Relaxed crystal structures

Sr2NdRuO6 (C2/m), relaxed in r2SCAN+rVV10:
{"group": "C2/m", "cell": {"a": 10.016, "b": 5.84, "c": 5.935, "beta": 124.37}, "sites": [["Sr", "4i", 0.2447, 0, 0.7287], ["Nd", "2a", 0, 0, 0], ["Ru", "2d", 0, 0.5, 0.5], ["O", "4i", 0.2752, 0, 0.1808], ["O", "8j", 0.054, 0.2663, 0.3287]]}

Pb2CoWO6 (C2/m), relaxed in r2SCAN+rVV10:
{"group": "C2/m", "cell": {"a": 9.672, "b": 5.626, "c": 5.692, "beta": 125.83}, "sites": [["Pb", "4i", 0.2513, 0, 0.7434], ["Co", "2a", 0, 0, 0], ["W", "2d", 0, 0.5, 0.5], ["O", "4i", 0.2588, 0, 0.2042], ["O", "8j", 0.031, 0.2593, 0.2929]]}

Ca2DyRuO6 (C2/m), relaxed in r2SCAN+rVV10:
{"group": "C2/m", "cell": {"a": 9.623, "b": 5.676, "c": 5.659, "beta": 124.03}, "sites": [["Ca", "4i", 0.2462, 0, 0.7197], ["Dy", "2a", 0, 0, 0], ["Ru", "2d", 0, 0.5, 0.5], ["O", "4i", 0.2713, 0, 0.1543], ["O", "8j", 0.0662, 0.2614, 0.3348]]}

Sr2FeSbO6 (C2/m), relaxed in r2SCAN+rVV10:
{"group": "C2/m", "cell": {"a": 9.672, "b": 5.588, "c": 5.625, "beta": 125.56}, "sites": [["Sr", "4i", 0.2502, 0, 0.7479], ["Fe", "2a", 0, 0, 0], ["Sb", "2d", 0, 0.5, 0.5], ["O", "4i", 0.2512, 0, 0.2005], ["O", "8j", 0.0267, 0.2512, 0.2786]]}

Sr2GaSbO6 (C2/m), relaxed in r2SCAN+rVV10:
{"group": "C2/m", "cell": {"a": 9.611, "b": 5.552, "c": 5.591, "beta": 125.55}, "sites": [["Sr", "4i", 0.2503, 0, 0.7484], ["Ga", "2a", 0, 0, 0], ["Sb", "2d", 0, 0.5, 0.5], ["O", "4i", 0.2499, 0, 0.2011], ["O", "8j", 0.0255, 0.2501, 0.2763]]}

Ba2PrRuO6 (C2/m), relaxed in r2SCAN+rVV10:
{"group": "C2/m", "cell": {"a": 10.395, "b": 5.995, "c": 6.055, "beta": 125.3}, "sites": [["Ba", "4i", 0.2484, 0, 0.7457], ["Pr", "2a", 0, 0, 0], ["Ru", "2d", 0, 0.5, 0.5], ["O", "4i", 0.2727, 0, 0.2231], ["O", "8j", 0.0262, 0.2703, 0.2999]]}

Sr2DyRuO6 (C2/m), relaxed in r2SCAN+rVV10:
{"group": "C2/m", "cell": {"a": 9.916, "b": 5.748, "c": 5.825, "beta": 125.04}, "sites": [["Sr", "4i", 0.247, 0, 0.737], ["Dy", "2a", 0, 0, 0], ["Ru", "2d", 0, 0.5, 0.5], ["O", "4i", 0.2675, 0, 0.1875], ["O", "8j", 0.0443, 0.2628, 0.3122]]}

Sr2FeTaO6 (C2/m), relaxed in r2SCAN+rVV10:
{"group": "C2/m", "cell": {"a": 9.69, "b": 5.593, "c": 5.626, "beta": 125.51}, "sites": [["Sr", "4i", 0.2504, 0, 0.7477], ["Fe", "2a", 0, 0, 0], ["Ta", "2d", 0, 0.5, 0.5], ["O", "4i", 0.2519, 0, 0.2], ["O", "8j", 0.027, 0.2516, 0.2793]]}
